Relaxed structures: amorphous SiO2/HfO2 with an oxide layer of 50% Ac and 50% Ga

Each slab has the added oxide between SiO2 below and HfO2 above. Learned potentials melted, quenched and relaxed it. DFT then relaxed only its middle, for up to 12 steps.

A slab (Ac4Ga4Hf24O108Si24), relaxed in r2SCAN:
164
Lattice="10.5 0 0 0 10.5 0 0 0 29" pbc="T T F"
O 8.038 7.598 5.178
O 9.515 9.741 5.201
O 1.297 8.131 5.264
O 1.598 0.231 5.428
O 1.614 5.299 5.381
O 8.597 4.931 5.564
O 2.584 2.646 5.678
O 6.602 9.758 5.657
Si 8.099 9.102 5.808
Si 0.568 9.525 5.761
O 4.185 0.449 6.139
Si 8.619 6.443 6.142
Si 1.216 6.733 6.104
O 0.085 3.268 6.176
Si 1.607 3.85 6.186
Si 2.69 1.112 6.261
O 10.165 6.702 6.544
Si 9.147 3.828 6.639
O 7.977 2.748 6.805
Si 5.559 10.349 6.797
O 2.138 6.81 7.439
O 8.351 9.051 7.42
O 0.426 9.484 7.388
O 6.371 1.012 7.544
O 7.773 6.522 7.515
O 2.039 4.202 7.704
O 2.243 1.185 7.83
O 9.152 0.88 8.005
Si 7.746 1.691 8.001
O 5.19 9.317 8.029
O 9.245 4.48 8.148
Si 9.56 9.828 8.175
Si 2.451 5.575 8.452
Si 8.066 5.465 8.695
O 4.051 5.562 8.697
O 6.657 4.666 8.774
Si 1.768 0.438 9.181
O 2.852 9.688 9.268
Si 4.46 9.752 9.422
O 0.256 0.09 9.529
O 9.371 8.711 9.461
O 7.698 2.162 9.564
Si 5.181 4.824 9.592
O 4.961 0.707 9.959
O 1.975 5.754 9.989
O 4.917 3.294 10.06
O 8.487 5.908 10.208
O 2.216 1.511 10.338
O 4.788 8.779 10.713
Si 9.294 9.293 10.936
Si 7.901 1.485 11.011
Si 5.074 1.978 10.963
O 4.679 5.683 10.962
O 7.99 10.333 11.025
Si 3.041 5.899 11.229
O 6.51 1.866 11.764
O 9.254 1.904 11.823
Si 8.721 6.289 11.775
O 2.774 7.433 11.816
O 8.78 7.976 11.809
Si 2.559 1.151 11.85
Si 3.718 8.747 11.949
O 2.77 10.05 12.039
O 10.29 9.915 12.133
O 3.96 1.906 12.164
O 2.567 4.878 12.366
O 9.989 5.828 12.623
O 7.298 5.964 12.571
Si 10.253 0.955 12.727
O 1.273 1.59 12.775
O 4.582 8.655 13.32
Ac 7 8.985 13.431
Ga 3.424 5.002 13.945
O 5.269 4.753 14.029
Si 6.657 5.572 14.035
Ac 0.599 7.592 14.097
O 9.782 0.998 14.242
O 2.959 6.659 14.724
O 8.814 7.93 14.771
O 2.327 9.404 14.809
Ac 0.386 3.493 14.911
O 6.383 6.965 14.869
O 7.285 0.04 15.011
Ga 3.77 8.274 14.989
O 7.746 4.936 15.076
O 2.673 4.041 15.246
O 10.23 5.743 15.995
Hf 8.834 0.443 16.076
Hf 8.25 6.667 16.096
Ga 1.587 10.443 16.059
O 10.444 9.465 16.165
O 1.175 1.667 16.29
O 9.203 2.363 16.596
O 4.602 8.319 16.556
Ac 4.745 5.069 16.793
O 6.866 7.244 17.653
O 7.331 10.352 17.692
O 3.754 3.17 17.782
O 9.405 7.38 17.815
O 6.371 3.514 17.933
O 1.09 3.889 17.875
O 1.538 7.301 17.894
O 1.917 10.23 17.884
Hf 0.254 5.701 18.008
Hf 5.638 9.142 18.002
O 9.773 0.254 18.149
O 4.68 0.421 18.142
Hf 0.164 2.079 18.091
Hf 0.202 8.95 18.303
Ga 5.195 2.154 18.587
O 9.001 5.195 18.865
O 3.731 5.539 18.99
O 4.024 8.775 19.343
O 9.089 2.252 19.417
Hf 2.687 3.674 19.383
Hf 7.675 3.75 19.426
Hf 7.932 7.203 19.408
Hf 3.04 0.176 19.478
Hf 8.171 0.263 19.481
Hf 2.768 7.206 19.512
O 9.197 8.925 19.741
O 1.407 1.902 19.753
O 6.663 8.899 19.843
O 6.634 1.822 19.899
O 1.304 5.53 19.9
O 3.89 2.035 19.983
O 6.732 5.53 19.979
O 1.456 8.937 19.971
O 2.544 0.196 21.561
O 7.795 0.195 21.565
O 2.542 3.696 21.563
O 7.794 3.695 21.567
O 2.545 7.196 21.559
O 7.796 7.194 21.565
O 0.016 0.195 21.753
O 5.267 0.196 21.757
O 0.014 3.696 21.757
O 5.264 3.693 21.756
O 0.016 7.196 21.756
O 5.269 7.194 21.756
Hf 1.13 1.947 22.044
Hf 6.382 1.946 22.049
Hf 1.13 5.447 22.043
Hf 6.381 5.444 22.047
Hf 1.132 8.946 22.042
Hf 6.383 8.945 22.047
Hf 3.795 0.194 23.146
Hf 9.047 0.194 23.148
Hf 3.793 3.693 23.147
Hf 3.795 7.194 23.144
Hf 9.046 7.195 23.149
Hf 9.045 3.695 23.151
O 2.499 1.947 23.519
O 7.751 1.947 23.524
O 2.498 5.45 23.518
O 7.749 5.447 23.523
O 2.5 8.948 23.516
O 7.75 8.948 23.522
O 4.941 1.944 23.574
O 10.193 1.944 23.57
O 4.939 5.443 23.569
O 10.192 5.446 23.572
O 4.941 8.944 23.569
O 10.193 8.945 23.569

A slab (Ac4Ga4Hf24O108Si24), relaxed in r2SCAN:
164
Lattice="10.5 0 0 0 10.5 0 0 0 29" pbc="T T F"
O 3.55 8.438 5.117
O 6.117 7.909 5.179
O 8.722 7.001 5.35
O 0.806 8.001 5.312
O 2.307 5.9 5.558
Si 2.321 7.546 5.739
O 5.354 0.035 5.776
O 6.654 5.325 5.819
Si 4.986 8.916 5.804
Si 7.18 6.887 5.909
O 6.625 2.439 6.181
Si 10.06 7.42 6.216
O 7.717 10.283 6.645
Si 6.469 0.862 6.701
O 0.992 3.598 6.752
Si 6.401 3.985 6.762
Si 1.484 5.181 6.807
O 0.138 6.085 6.976
O 4.889 4.062 7.332
O 9.618 8.591 7.268
O 7.299 7.582 7.395
O 2.421 7.739 7.354
O 4.834 8.659 7.41
Si 8.091 9.01 7.632
O 7.447 4.266 7.961
O 2.571 5.163 8.033
Si 1.266 2.675 8.087
O 0.709 1.144 8.2
Si 3.432 8.661 8.204
O 2.777 10.134 8.197
O 6.251 1.048 8.326
O 2.889 2.609 8.278
Si 3.678 4.028 8.398
Si 1.647 0.196 9.226
O 7.823 9.521 9.167
O 0.678 3.486 9.351
Si 7.542 4.914 9.487
Si 6.828 0.276 9.624
O 3.758 8.013 9.624
O 7.431 6.48 9.789
O 3.912 4.338 9.909
O 1.015 9.415 10.021
O 8.904 4.356 10.12
O 2.28 1.084 10.436
O 6.389 4.266 10.423
O 10.106 7.29 10.491
O 5.704 10.055 10.527
O 7.7 1.22 10.568
Si 10.262 3.732 10.636
Si 4.964 4.649 11.055
Si 3.715 7.496 11.134
Si 0.768 8.184 11.091
O 9.949 2.234 11.333
O 4.691 6.242 11.418
O 2.133 7.308 11.496
Ac 8.14 7.848 11.461
Si 8.648 1.417 11.864
O 0.401 4.452 11.91
Si 2.584 1.119 12.032
O 4.242 8.649 12.132
Si 5.108 10.008 12.056
O 4.698 3.687 12.239
O 4.152 0.772 12.313
O 9.209 10.485 12.404
O 0.18 8.613 12.577
O 2.321 2.585 12.678
O 1.682 10.49 12.757
O 7.838 2.233 12.973
O 6.363 9.873 13.047
Ga 0.563 3.075 13.214
Si 0.128 10.272 13.362
Ga 3.831 3.457 13.759
O 0.089 1.415 14.001
Ac 1.546 6.566 14.3
Si 7.298 2.639 14.443
O 5.787 3.204 14.405
O 0.579 4.277 14.551
O 3.583 5.097 14.591
O 9.643 6.672 14.927
O 0.031 9.583 14.898
Ga 6.413 10.006 14.898
O 3.325 2.262 15.134
O 8.317 3.609 15.188
O 6.904 1.273 15.359
O 7.566 8.812 15.544
O 3.51 7.662 15.599
O 4.676 10.142 15.589
Ga 9.346 8.331 15.678
Hf 9.735 4.83 16.018
O 6.438 6.482 15.969
Hf 5.027 2.19 16.1
Hf 4.63 5.861 16.145
Ac 1.336 1.181 16.308
Si 3.998 8.936 16.527
O 0.983 5.744 16.665
O 5.402 4.004 16.853
O 0.152 3.254 17.118
O 2.711 9.531 17.39
Hf 7.061 7.612 17.525
O 9.22 8.071 17.504
O 5.141 8.358 17.483
O 8.534 5.529 17.712
O 3.431 5.689 17.789
O 4.949 1.36 17.861
O 2.629 2.624 17.914
Hf 1.787 4.463 18.023
O 7.621 2.446 18.154
O 7.387 9.553 18.238
Hf 6.887 4.31 18.434
O 0.271 10.476 18.599
O 6.019 6.234 18.705
Hf 6.67 0.781 18.831
Hf 1.961 9.291 19.331
Hf 9.2 9.298 19.326
Ac 9.885 2.421 19.393
O 0.401 4.746 19.402
Hf 3.987 2.242 19.577
O 5.317 3.928 19.597
Hf 4.243 5.865 19.639
Hf 9.523 6.154 19.558
O 0.303 7.973 19.642
O 3.028 7.642 19.933
O 8.118 7.617 19.943
O 2.621 0.636 20.012
O 8.345 0.601 20.044
O 2.888 4.269 19.984
O 8.218 4.428 20.017
O 5.447 0.982 20.249
O 4.08 2.469 21.695
O 9.329 2.467 21.694
O 4.081 5.958 21.694
O 9.329 5.963 21.693
O 4.083 9.459 21.689
O 9.336 9.461 21.693
O 1.55 2.462 21.884
O 6.801 2.463 21.888
O 1.551 5.961 21.885
O 6.802 5.961 21.89
O 1.556 9.462 21.892
O 6.806 9.46 21.882
Hf 2.667 0.713 22.174
Hf 7.919 0.713 22.17
Hf 2.671 4.213 22.176
Hf 7.919 4.213 22.176
Hf 2.67 7.71 22.172
Hf 7.922 7.711 22.175
Hf 0.081 2.462 23.279
Hf 5.332 2.462 23.28
Hf 0.084 5.961 23.279
Hf 5.333 5.96 23.282
Hf 0.083 9.461 23.281
Hf 5.335 9.459 23.273
O 4.036 0.714 23.645
O 9.284 0.716 23.646
O 4.04 7.712 23.644
O 1.226 0.713 23.703
O 6.477 0.709 23.695
O 1.231 4.209 23.702
O 4.037 4.219 23.654
O 6.481 4.208 23.706
O 9.288 4.219 23.651
O 1.232 7.709 23.701
O 6.482 7.713 23.702
O 9.29 7.714 23.651

A slab (Ac4Ga4Hf24O108Si24), relaxed in r2SCAN:
164
Lattice="10.5 0 0 0 10.5 0 0 0 29" pbc="T T F"
O 10.174 3.996 5.279
O 0.719 6.55 5.347
O 10.313 9.225 5.439
O 7.575 3.194 5.581
O 9.475 1.37 5.67
O 2.319 4.42 5.657
O 6.128 1.006 5.757
O 4.923 3.544 5.931
Si 0.816 5 5.911
Si 9.132 2.937 5.987
Si 0.765 8.012 6.05
O 2.261 8.677 6.11
O 4.152 6.164 6.199
Si 10.264 0.127 6.324
Si 6.217 2.586 6.258
O 5.412 8.695 6.333
Si 3.755 4.588 6.43
O 3.888 0.28 6.51
O 1.303 0.606 6.54
Si 5.433 10.312 6.651
Si 2.505 10.096 6.912
Si 4.936 7.294 7.076
O 0.504 5.069 7.509
O 6.242 6.45 7.523
O 9.269 3.171 7.591
O 0.287 7.834 7.595
O 9.679 10.195 7.787
O 6.409 2.52 7.883
O 8.171 8.088 7.944
O 3.454 4.271 7.994
O 6.099 10.469 8.134
Si 9.619 8.668 8.344
Si 9.75 4.507 8.376
O 4.032 7.667 8.38
O 8.523 5.543 8.503
Si 7.463 6.754 8.516
O 2.544 9.824 8.505
Si 6.594 1.3 8.944
Si 3.167 8.654 9.367
Si 3.687 4.152 9.65
O 8.084 1.022 9.658
O 10.158 4.185 9.879
O 5.253 4.542 9.923
O 9.786 8.344 9.912
O 6.843 7.104 9.958
O 5.71 1.371 10.235
O 3.476 2.598 10.231
O 1.848 8.314 10.272
O 4.218 9.375 10.332
O 10.456 0.079 10.716
O 7.581 3.881 10.716
O 2.889 5.071 10.75
Si 0.446 9.006 10.828
Si 9.063 0.909 10.98
Si 9.169 3.928 11.145
Si 4.592 1.899 11.201
Si 6.14 4.328 11.275
O 9.497 2.376 11.509
Si 6.728 7.275 11.538
Si 4.363 9.43 11.927
O 5.295 3.115 12.083
O 6.331 5.751 12.096
O 5.508 8.243 12.084
O 4.333 0.605 12.208
O 8.034 7.849 12.229
O 9.44 5.007 12.267
O 8.294 0.374 12.372
Si 2.669 5.107 12.42
O 0.5 8.689 12.403
O 1.84 6.48 12.717
O 1.949 3.706 12.842
O 3.152 8.84 12.78
Si 1.779 8.026 13.178
O 3.964 5.17 13.398
Ga 8.041 9.257 13.366
O 7.6 3.378 13.696
Ga 8.536 1.837 13.8
Ga 8.669 4.878 13.934
O 10.341 1.61 14.037
Ga 0.813 3.157 14.169
O 6.38 9.476 14.207
Ac 5.49 6.739 14.673
O 1.679 8.281 14.738
Ac 4.121 2.844 14.79
O 7.965 6.306 14.849
O 10.137 4.353 14.909
O 9.014 9.065 14.894
O 8.085 1.034 15.403
O 1.864 2.706 15.626
Hf 6.853 10.152 16.003
O 5.135 4.538 16.063
O 5.251 0.887 16.217
Hf 8.858 7.565 16.259
O 4.061 7.761 16.348
Ac 10.482 0.628 16.365
O 0.272 6.903 16.488
Hf 2.058 7.868 16.643
O 6.701 8.129 16.654
O 1.865 9.719 17.232
Ac 10.409 4.551 17.289
O 9.046 9.29 17.507
O 9.31 2.442 17.722
O 8.59 6.098 17.689
O 3.682 2.631 17.849
O 3.41 5.893 17.825
Hf 4.876 4.364 18.022
Hf 5.102 1.085 18.217
Hf 5.135 7.723 18.176
O 6.952 0.321 18.326
O 4.333 9.641 18.319
O 6.234 2.863 18.649
O 6.027 5.857 18.654
O 1.673 7.802 18.866
O 1.441 0.942 19.176
Hf 2.519 9.723 19.249
Hf 8.14 2.472 19.275
O 1.389 4.326 19.26
Hf 8.247 9.5 19.345
O 6.753 8.142 19.366
Hf 2.472 2.607 19.521
Hf 7.843 6.28 19.485
Hf 2.493 6.083 19.556
O 8.782 4.338 19.813
O 3.908 0.979 19.945
O 3.977 7.61 19.938
O 9.04 0.79 19.979
O 3.889 4.327 19.953
O 9.202 7.763 19.968
O 2.691 2.572 21.579
O 7.942 2.574 21.584
O 2.683 6.058 21.582
O 7.933 6.058 21.584
O 2.69 9.562 21.581
O 7.942 9.562 21.582
O 5.216 2.567 21.777
O 10.465 2.563 21.774
O 5.209 6.066 21.783
O 10.459 6.06 21.779
O 5.212 9.563 21.778
O 10.466 9.558 21.771
Hf 4.101 0.816 22.066
Hf 9.352 0.81 22.064
Hf 4.095 4.314 22.069
Hf 9.342 4.31 22.07
Hf 4.095 7.813 22.07
Hf 9.347 7.809 22.067
Hf 1.433 2.563 23.162
Hf 6.684 2.566 23.167
Hf 1.428 6.058 23.166
Hf 6.679 6.063 23.17
Hf 1.432 9.559 23.162
Hf 6.682 9.563 23.164
O 2.724 0.815 23.53
O 7.975 0.815 23.531
O 2.719 4.312 23.54
O 7.969 4.314 23.545
O 2.72 7.811 23.537
O 7.972 7.811 23.535
O 0.285 0.809 23.589
O 5.535 0.814 23.592
O 0.278 4.31 23.596
O 5.528 4.314 23.598
O 0.281 7.811 23.594
O 5.531 7.818 23.599

A slab (Ac4Ga4Hf24O108Si24), relaxed in r2SCAN:
164
Lattice="10.5 0 0 0 10.5 0 0 0 29" pbc="T T F"
O 3.506 0.895 5.043
O 6.03 0.002 5.17
O 0.724 1.404 5.193
O 8.492 1.073 5.271
O 3.828 8.836 5.482
Si 4.524 10.298 5.706
Si 2.151 1.126 5.926
Si 9.848 1.529 6.05
O 1.508 7.546 6.043
Si 7.138 0.727 6.115
O 7.426 4.479 6.099
O 4.62 3.964 6.155
O 1.972 4.996 6.252
O 9.909 5.659 6.333
O 9.697 3.078 6.457
Si 2.565 8.672 6.526
O 1.912 10.171 6.647
O 6.497 2.115 6.686
Si 0.924 6.165 6.717
O 2.488 2.455 6.821
Si 6.124 3.7 6.758
Si 3.104 3.962 6.822
Si 8.919 4.444 6.805
O 4.598 0.019 7.344
O 7.571 10.186 7.299
O 9.974 0.565 7.363
O 3.237 8.404 8
Si 8.942 10.105 8.181
O 6.092 4.233 8.301
O 3.309 4.565 8.287
O 0.801 6.593 8.286
O 8.658 4.427 8.423
O 9.435 8.549 8.416
Si 4.135 9.627 8.629
Si 0.004 7.634 9.247
O 5.285 8.564 9.24
Si 7.285 4.799 9.26
O 6.939 6.379 9.608
O 8.977 0.217 9.696
O 3.591 0.257 9.659
Si 3.645 4.514 9.832
O 1.195 8.546 9.854
O 4.143 2.986 10.035
O 4.521 5.865 10.028
Si 5.533 7.147 10.051
O 9.749 6.982 10.547
Si 4.142 1.474 10.636
O 7.436 3.918 10.613
O 2.398 4.69 10.849
Si 9.819 0.777 10.966
O 5.696 1.166 10.954
O 9.682 2.404 10.994
O 0.87 0.261 11.085
Si 1.444 9.239 11.283
O 5.368 7.668 11.591
Si 8.543 3.369 11.666
O 2.958 8.947 11.774
O 3.372 1.475 12.061
Si 10.138 7.027 12.143
O 9.166 0.207 12.341
Si 2.199 5.261 12.347
O 0.751 5.917 12.424
O 0.448 8.484 12.371
Si 4.026 7.896 12.493
O 9.085 4.524 12.583
Ga 5.861 1.629 12.665
O 7.752 2.352 12.727
O 3.273 6.444 12.686
O 8.983 7.09 13.282
O 6.781 0.256 13.448
Si 8.266 0.928 13.489
O 2.421 4.161 13.498
Ga 3.073 2.465 13.575
O 5.007 2.881 13.698
Ga 8.337 5.439 13.992
O 4.422 8.297 13.967
O 6.532 5.068 14.215
O 9.014 0.772 14.875
O 2.317 1.47 14.851
Si 5.909 3.712 14.9
Ac 0 9.12 15.002
Ac 6.487 9.156 15.274
O 6.988 2.688 15.446
O 1.151 6.751 15.4
O 9.1 5.05 15.606
Ac 3.538 6.38 15.558
O 4.927 0.344 15.818
O 4.797 4.081 16.031
O 8.665 8.377 16.235
Hf 3.147 0.442 16.333
O 1.924 9.286 16.336
Ga 10.467 5.91 16.433
O 5.08 7.838 16.503
Ac 8.728 2.929 17.028
O 0.291 1.795 17.84
O 3.243 1.936 17.81
O 0.227 4.557 17.795
O 10.391 7.11 17.894
O 6.836 9.663 18.031
Hf 4.966 3.408 18.122
O 6.781 4.22 18.075
O 3.22 4.522 18.061
O 3.236 7.21 18.069
O 10.341 9.634 18.142
O 6.915 7.109 18.191
O 3.479 9.784 18.192
Hf 8.593 8.34 18.286
Hf 5.149 8.251 18.43
Hf 1.626 8.49 18.369
Hf 1.646 3.124 18.471
O 8.502 1.538 19.151
O 5.326 1.668 19.22
Hf 10.348 0.593 19.502
Hf 6.928 0.41 19.622
Hf 6.974 5.632 19.572
Hf 10.335 5.741 19.617
Hf 3.273 5.851 19.639
Hf 3.471 0.612 19.656
O 5.076 6.824 19.847
O 8.713 6.925 19.807
O 1.709 1.721 19.934
O 1.522 6.969 19.855
O 4.998 4.325 19.973
O 8.705 4.432 20.038
O 1.675 9.704 20.01
O 1.573 4.395 20.085
O 8.607 9.647 20.058
O 5.131 9.696 20.109
O 3.375 0.303 21.721
O 6.879 0.304 21.723
O 10.38 0.306 21.717
O 3.366 5.555 21.713
O 6.871 5.554 21.709
O 10.381 5.554 21.713
O 3.378 3.027 21.914
O 6.882 3.029 21.911
O 10.38 3.028 21.916
O 3.374 8.279 21.915
O 6.875 8.278 21.906
O 10.374 8.28 21.909
Hf 1.629 4.145 22.202
Hf 5.128 4.144 22.195
Hf 8.632 4.143 22.198
Hf 1.624 9.396 22.202
Hf 5.126 9.396 22.205
Hf 8.626 9.396 22.201
Hf 3.379 1.559 23.305
Hf 6.881 1.561 23.305
Hf 10.38 1.557 23.305
Hf 3.372 6.806 23.299
Hf 6.873 6.809 23.294
Hf 10.374 6.81 23.298
O 1.627 0.265 23.677
O 5.128 0.266 23.678
O 8.633 0.265 23.675
O 1.631 2.708 23.732
O 5.132 2.708 23.724
O 8.63 2.709 23.732
O 1.625 5.516 23.675
O 5.121 5.515 23.664
O 8.625 5.518 23.665
O 1.621 7.958 23.728
O 5.126 7.956 23.727
O 8.622 7.958 23.726

A slab (Ac4Ga4Hf24O108Si24), relaxed in r2SCAN:
164
Lattice="10.5 0 0 0 10.5 0 0 0 29" pbc="T T F"
O 3.889 1.062 5.241
O 4.682 3.587 5.157
O 5.248 6.187 5.235
O 7.399 4.626 5.269
O 4.439 8.883 5.331
O 2.062 2.992 5.594
O 0.279 1.008 5.674
Si 5.783 4.693 5.652
O 9.86 3.636 5.845
Si 3.622 2.554 5.88
O 8.658 9.953 5.93
O 9.553 6.292 6.003
Si 5.192 7.603 6.029
Si 4.602 10.347 6.038
O 6.201 0.14 6.206
Si 0.587 2.57 6.166
Si 8.778 4.847 6.169
O 6.732 8.081 6.306
O 0.325 8.695 6.441
Si 10.162 10.208 6.471
Si 7.301 9.563 6.709
Si 10.303 7.266 7.095
O 5.727 4.439 7.245
O 4.367 7.405 7.4
O 3.867 2.398 7.5
O 4.069 10.345 7.584
O 8.222 4.952 7.716
O 1.017 6.368 7.711
O 0.714 2.523 7.781
O 10.142 0.188 8.025
O 9.318 7.638 8.339
O 7.586 9.566 8.311
Si 6.739 4.906 8.402
Si 4.22 1.172 8.526
Si 10.347 1.604 8.793
Si 4.479 6.776 8.873
O 2.694 1.16 9.034
O 5.848 6 9.094
O 8.898 2.195 9.184
Si 1.437 6.134 9.313
O 3.072 6.071 9.269
Si 8.381 8.541 9.297
O 5.248 1.411 9.696
O 7.062 3.931 9.69
O 0.846 4.734 9.887
O 4.731 7.963 9.99
O 7.37 7.652 10.21
O 0.61 1.673 10.289
O 0.858 7.298 10.329
O 9.441 9.163 10.343
Si 8.045 2.868 10.394
Si 2.204 1.225 10.499
O 6.449 9.891 10.666
Si 6.04 8.335 10.892
O 2.537 10.249 11.014
Si 5.934 0.839 11.085
O 7.177 1.847 11.28
Ga 0.4 3.755 11.292
Si 10.361 8.194 11.277
O 2.91 2.346 11.423
O 9.109 3.372 11.572
O 0.596 9.245 12.234
O 5.049 0.69 12.416
O 9.515 7.408 12.415
O 5.756 8.181 12.481
Si 1.99 9.922 12.494
O 1.219 3.509 12.872
Si 2.391 2.355 12.985
O 1.712 0.865 13.188
O 3.028 9.022 13.281
Ga 4.818 9.57 13.293
Ga 8.796 2.937 13.646
O 8.827 4.69 13.938
Si 9.639 8.007 13.978
O 3.317 2.584 14.241
O 8.995 9.494 14.174
O 7.531 1.864 14.375
O 0.584 7.802 14.592
O 10.073 2.086 14.659
O 8.61 7.06 14.865
O 4.874 9.69 15.092
Si 8.877 5.495 15.323
Hf 9.031 0.51 15.448
Ac 5.491 1.975 15.671
Ac 6.185 7.666 15.84
Ac 2.372 8.616 15.803
Ac 1.432 3.145 15.972
O 10.301 5.239 16.113
O 3.962 6.843 16.211
O 7.592 5.251 16.274
O 0.324 10.441 16.3
O 7.278 0.089 16.351
O 3.628 4.014 16.522
O 6.307 3.324 17.666
O 9.223 1.563 17.834
Hf 3.616 5.5 17.753
O 1.855 6.995 17.862
O 5.779 8.793 17.885
O 1.855 1.772 17.971
O 5.235 0.935 18.07
Hf 0.139 5.781 18.116
O 5.617 6.113 18.106
O 8.884 6.832 18.067
O 2.297 9.696 18.147
O 9.002 9.548 18.229
Hf 0.333 0.2 18.284
Hf 7.126 10.283 18.341
O 1.627 4.405 18.352
Hf 7.402 5.076 18.359
O 9.364 4.252 18.614
Ga 3.835 10.478 18.817
O 3.966 3.825 19.269
Hf 5.568 2.633 19.395
Hf 8.913 2.543 19.546
Hf 2.196 2.866 19.584
Hf 5.568 7.617 19.559
Hf 2.116 8.055 19.634
Hf 9.028 8.084 19.671
O 0.373 9.127 19.693
O 3.976 8.964 19.844
O 7.285 1.209 19.861
O 7.218 3.706 19.916
O 3.673 6.534 19.887
O 7.191 8.912 19.915
O 3.68 1.402 20.014
O 0.281 1.672 19.988
O 7.303 6.432 20.007
O 0.279 6.623 19.991
O 2.022 4.862 21.618
O 5.521 4.862 21.618
O 9.016 4.864 21.621
O 2.032 10.112 21.615
O 5.533 10.112 21.619
O 9.027 10.114 21.615
O 2.024 2.141 21.808
O 5.526 2.14 21.815
O 9.024 2.144 21.812
O 2.026 7.391 21.812
O 5.528 7.391 21.814
O 9.027 7.391 21.813
Hf 0.274 1.029 22.094
Hf 3.775 1.027 22.098
Hf 7.276 1.027 22.101
Hf 0.275 6.278 22.101
Hf 3.775 6.278 22.099
Hf 7.275 6.276 22.102
Hf 2.022 3.613 23.201
Hf 5.522 3.615 23.204
Hf 9.022 3.614 23.205
Hf 2.029 8.865 23.2
Hf 5.53 8.865 23.205
Hf 9.029 8.865 23.202
O 0.274 2.466 23.625
O 3.77 2.47 23.624
O 7.274 2.467 23.629
O 0.267 4.909 23.575
O 3.771 4.912 23.576
O 7.265 4.909 23.579
O 0.279 7.719 23.628
O 3.777 7.721 23.624
O 7.279 7.717 23.63
O 0.278 10.161 23.567
O 3.78 10.163 23.576
O 7.281 10.161 23.578

A slab (Ac4Ga4Hf24O108Si24), relaxed in r2SCAN:
164
Lattice="10.5 0 0 0 10.5 0 0 0 29" pbc="T T F"
O 6.951 3.549 5.149
O 6.337 0.711 5.219
O 4.456 2.57 5.52
O 8.089 6.135 5.475
O 9.718 8.455 5.532
Si 6.037 2.273 5.661
O 7.079 8.586 5.701
O 1.895 8.942 5.683
O 0.237 0.528 5.826
Si 7.242 4.876 6.122
Si 8.378 7.651 6.067
Si 0.393 9.435 6.125
Si 6.135 9.835 6.141
O 2.039 2.406 6.156
O 3.613 6.975 6.211
O 4.548 9.423 6.191
O 5.799 5.492 6.515
Si 3.227 8.515 6.538
O 9.952 2.892 6.647
Si 0.662 1.818 6.732
Si 3.451 2.865 6.775
O 3.433 4.455 7.058
Si 4.321 5.8 7.081
O 6.229 2.314 7.258
O 8.01 4.345 7.466
O 6.647 10.227 7.638
O 8.595 7.397 7.654
O 0.296 9.447 7.738
Si 8.977 3.139 7.93
O 2.76 8.645 8.112
O 3.767 2.085 8.193
Si 6.831 1.205 8.259
O 0.946 1.65 8.343
O 8.358 1.677 8.361
O 4.397 6.359 8.578
Si 1.286 8.733 8.8
O 0.512 7.299 8.976
Si 9.365 7.203 9.067
O 9.862 3.465 9.266
O 5.916 1.317 9.583
Si 4.428 1.968 9.7
Si 0.316 2.234 9.716
O 8.896 5.881 9.918
Si 4.51 6.85 10.107
O 8.884 8.422 10.057
O 1.22 9.469 10.22
O 10.008 1.006 10.427
O 2.938 7.061 10.447
O 5.254 8.262 10.473
O 3.432 1.012 10.576
O 4.526 3.331 10.574
O 1.465 2.703 10.758
O 0.663 5.666 11.013
O 5.31 5.758 10.983
Si 0.287 10.329 11.199
Si 9.61 5.543 11.369
Si 2.029 6.309 11.538
Si 2.376 1.653 11.618
Si 5.329 4.282 11.664
Si 8.768 8.3 11.67
O 6.824 3.749 11.783
O 2.839 5.058 12.048
Si 5.702 8.735 11.983
O 1.311 0.557 12.223
O 7.296 8.46 12.208
O 9.757 9.517 12.175
O 9.329 6.912 12.294
O 5.581 10.32 12.253
O 9.374 4.353 12.402
O 1.732 7.438 12.684
O 3.086 2.239 12.947
O 4.947 7.802 13.088
Ga 7.934 3.471 13.188
O 8.147 1.637 13.309
O 4.866 4.316 13.279
Ga 6.65 0.608 13.481
Ga 3.03 4.061 13.513
Ga 3.223 8.032 13.719
O 3.032 9.78 14.009
O 1.51 4.163 14.479
Ac 9.904 0.295 14.652
Hf 3.404 1.014 14.697
O 5.46 1.407 14.685
Ac 0.509 6.406 14.656
O 7.577 4.182 14.917
O 7.243 10.027 14.949
O 3.051 6.721 14.97
O 1.521 1.363 15.178
Ac 5.446 5.92 15.257
O 9.846 8.358 15.329
O 9.686 2.438 15.869
O 3.484 2.983 15.944
O 7.211 7.122 16.069
Hf 1.114 3.119 16.163
Hf 6.067 0.322 16.348
O 4.081 0.122 16.494
O 10.188 4.857 16.57
Hf 8.487 3.842 16.667
Hf 8.5 8.372 16.774
O 9.004 10.412 16.916
Si 3.642 3.711 17.419
O 2.169 4.414 17.522
O 4.912 4.725 17.54
O 6.655 1.795 17.641
O 1.419 1.763 17.785
O 1.725 9.292 17.83
O 6.8 9.441 17.775
Hf 2.841 0.333 18.138
O 7.737 5.113 18.077
O 9.687 7.855 18.347
Hf 8.342 0.776 18.52
O 3.905 2.49 18.516
O 9.274 2.603 18.591
O 4.898 7.218 18.707
Ac 0.203 5.508 19.089
Hf 6.148 5.575 19.159
O 4.506 10.481 19.264
Hf 5.738 8.771 19.437
Hf 0.548 8.963 19.388
Hf 5.535 1.896 19.546
Hf 0.481 1.931 19.561
O 9.772 0.134 19.669
O 6.403 3.658 19.948
O 1.78 0.295 19.973
O 6.936 0.377 19.987
O 1.369 3.619 20.031
O 7.041 7.245 20.005
O 1.462 7.305 19.983
O 0.368 1.961 21.628
O 5.616 1.962 21.635
O 0.368 5.462 21.629
O 5.617 5.461 21.635
O 0.368 8.961 21.63
O 5.618 8.961 21.634
O 2.895 1.956 21.83
O 8.143 1.957 21.83
O 2.895 5.457 21.828
O 8.144 5.457 21.829
O 2.896 8.957 21.826
O 8.146 8.956 21.831
Hf 1.783 0.206 22.114
Hf 7.032 0.205 22.119
Hf 1.783 3.707 22.113
Hf 7.031 3.707 22.119
Hf 1.782 7.207 22.113
Hf 7.032 7.207 22.119
Hf 4.368 1.955 23.219
Hf 9.62 1.956 23.214
Hf 4.367 5.456 23.219
Hf 9.619 5.456 23.215
Hf 4.367 8.955 23.218
Hf 9.62 8.955 23.216
O 0.415 0.21 23.587
O 3.223 0.206 23.641
O 5.663 0.208 23.591
O 8.475 0.206 23.642
O 0.415 3.708 23.585
O 3.222 3.707 23.641
O 5.664 3.708 23.593
O 8.475 3.707 23.641
O 0.416 7.209 23.587
O 3.222 7.206 23.64
O 5.663 7.209 23.593
O 8.474 7.206 23.643
